Relaxed surfaces of SeSnGeTe (P63mc)

Miller indices refer to the conventional cell with roughly a = 4.1 Å, c = 17.0 Å. A slab's termination, or an adsorbate's site, needn't be the most stable one. Unless it was free, the lattice is the bulk crystal's, which may come from another functional.

A (0001) slab (2 Ge, 2 Se, 2 Sn and 2 Te atoms), relaxed in r2SCAN with the first 4 atoms held:
8
Lattice="4.0468 0 0 -2.0234 3.5046 0 0 0 27.6792" pbc="T T F"
Ge 0 0 10.671
Te 0 2.336 12.126
Se 2.023 1.168 15.554
Sn 0 2.336 16.992
Se 0 2.336 7.167
Sn 2.023 1.168 8.598
Ge 0 0 19.068
Te 2.023 1.168 20.518

A (10-10) slab (6 Ge, 6 Se, 6 Sn and 6 Te atoms), relaxed in r2SCAN:
24
Lattice="4.0468 0 0 0 16.8273 0 0 0 24.7939" pbc="T T F"
Ge 0 3.352 7.458
Se 2.023 16.771 8.279
Te 2.023 4.938 8.398
Sn 2.023 9.99 8.619
Te 0 13.363 9.206
Sn 0 1.245 9.271
Se 0 8.462 9.669
Ge 2.023 12.136 10.413
Ge 2.023 3.617 10.773
Se 0 0.084 11.698
Sn 0 9.917 11.937
Te 0 5.017 11.997
Te 2.023 13.43 12.797
Sn 2.023 1.503 12.857
Se 2.023 8.498 13.096
Ge 0 12.031 14.021
Ge 0 3.722 14.381
Se 2.023 0.048 15.124
Sn 2.023 9.659 15.523
Te 2.023 4.95 15.588
Sn 0 1.576 16.175
Te 0 13.352 16.396
Se 0 8.357 16.515
Ge 2.023 11.766 17.336

A (1 1 -2 10) slab (16 Ge, 16 Se, 16 Sn and 16 Te atoms), relaxed in r2SCAN with the first 24 atoms held:
64
Lattice="7.0093 0 0 0 26.3168 0 0 0 27.1698" pbc="T T F"
Sn 2.336 0.084 12.128
Sn 1.168 13.242 12.128
Te 4.673 5.463 12.267
Se 2.336 10.767 12.315
Te 5.841 18.622 12.267
Se 1.168 23.925 12.315
Ge 3.505 2.977 12.442
Ge 0 16.136 12.442
Sn 4.673 11.687 13.421
Sn 5.841 24.845 13.421
Te 1.168 3.907 13.561
Se 5.841 9.211 13.609
Te 2.336 17.066 13.561
Se 4.673 22.369 13.609
Ge 0 1.421 13.736
Ge 3.505 14.58 13.736
Sn 1.168 10.131 14.715
Sn 2.336 23.289 14.715
Te 4.673 2.352 14.855
Se 2.336 7.655 14.903
Te 5.841 15.51 14.855
Se 1.168 20.814 14.903
Ge 0 13.024 15.03
Ge 3.505 26.183 15.03
Se 1.316 3.659 7.192
Se 2.188 16.818 7.192
Sn 6.231 4.625 8.388
Sn 4.283 17.784 8.388
Se 4.803 2.216 8.482
Se 5.711 15.375 8.482
Sn 2.474 3.157 9.421
Sn 1.031 16.315 9.421
Se 1.24 0.737 9.759
Se 2.265 13.896 9.759
Ge 3.318 5.806 9.902
Ge 0.187 18.964 9.902
Te 1.145 6.98 10.827
Te 2.359 20.138 10.827
Sn 5.89 1.612 10.863
Sn 4.624 14.771 10.863
Se 5.83 12.298 11.051
Se 4.684 25.457 11.051
Ge 0.007 4.643 11.182
Ge 3.498 17.802 11.182
Sn 4.664 8.44 15.944
Sn 5.85 21.599 15.944
Se 5.821 6.14 16.051
Se 4.693 19.299 16.051
Te 1.144 0.776 16.152
Te 2.36 13.934 16.152
Ge 3.564 11.453 16.333
Ge 6.95 24.611 16.333
Sn 0.914 7.139 17.232
Sn 2.59 20.298 17.232
Te 5.922 12.318 17.454
Te 4.591 25.476 17.454
Ge 0.105 9.867 17.743
Ge 3.399 23.026 17.743
Ge 3.842 8.384 18.641
Ge 6.672 21.543 18.641
Te 2.475 10.751 18.745
Te 1.03 23.909 18.745
Te 5.971 9.135 19.99
Te 4.543 22.294 19.99

A (10-17) slab (12 Ge, 12 Se, 12 Sn and 12 Te atoms), relaxed in r2SCAN with the first 27 atoms held:
48
Lattice="4.0468 0 0 2.0234 29.749 0 0 0 30.2856" pbc="T T F"
Ge 4.047 12.543 12.364
Se 2.023 5.729 12.757
Te 2.023 14.329 12.903
Sn 2.023 22.862 12.952
Se 2.023 20.121 13.087
Te 2.023 28.722 13.234
Sn 4.047 7.506 13.282
Ge 2.023 25.972 13.356
Ge 2.023 9.653 14.347
Se 4.047 2.839 14.739
Te 4.047 11.439 14.886
Sn 4.047 19.972 14.934
Se 4.047 17.231 15.07
Te 4.047 25.832 15.216
Sn 2.023 4.616 15.265
Ge 4.047 23.082 15.338
Ge 4.047 6.762 16.329
Se 4.047 29.697 16.721
Te 2.023 8.549 16.868
Sn 2.023 17.082 16.917
Se 2.023 14.341 17.052
Sn 4.047 1.726 17.247
Te 2.023 22.942 17.198
Ge 2.023 20.192 17.32
Ge 2.023 3.872 18.311
Se 2.023 26.807 18.704
Te 4.047 5.659 18.85
Se 4.047 28.733 7.164
Sn 2.023 28.73 8.817
Se 2.023 25.86 9.116
Se 4.047 8.575 10.846
Sn 4.047 25.765 10.844
Se 4.047 23.066 11.113
Ge 4.047 28.559 11.369
Sn 2.023 10.318 11.473
Sn 4.047 14.418 18.903
Te 4.047 19.995 19.188
Sn 4.047 28.476 19.226
Ge 4.047 17.244 19.391
Ge 4.047 0.99 20.275
Se 4.047 23.783 20.363
Te 2.023 2.771 20.823
Sn 2.023 25.286 21.14
Te 2.023 17.03 21.192
Ge 2.023 14.186 21.437
Ge 4.047 27.782 21.954
Te 2.023 29.458 22.708
Te 4.047 14.066 23.159
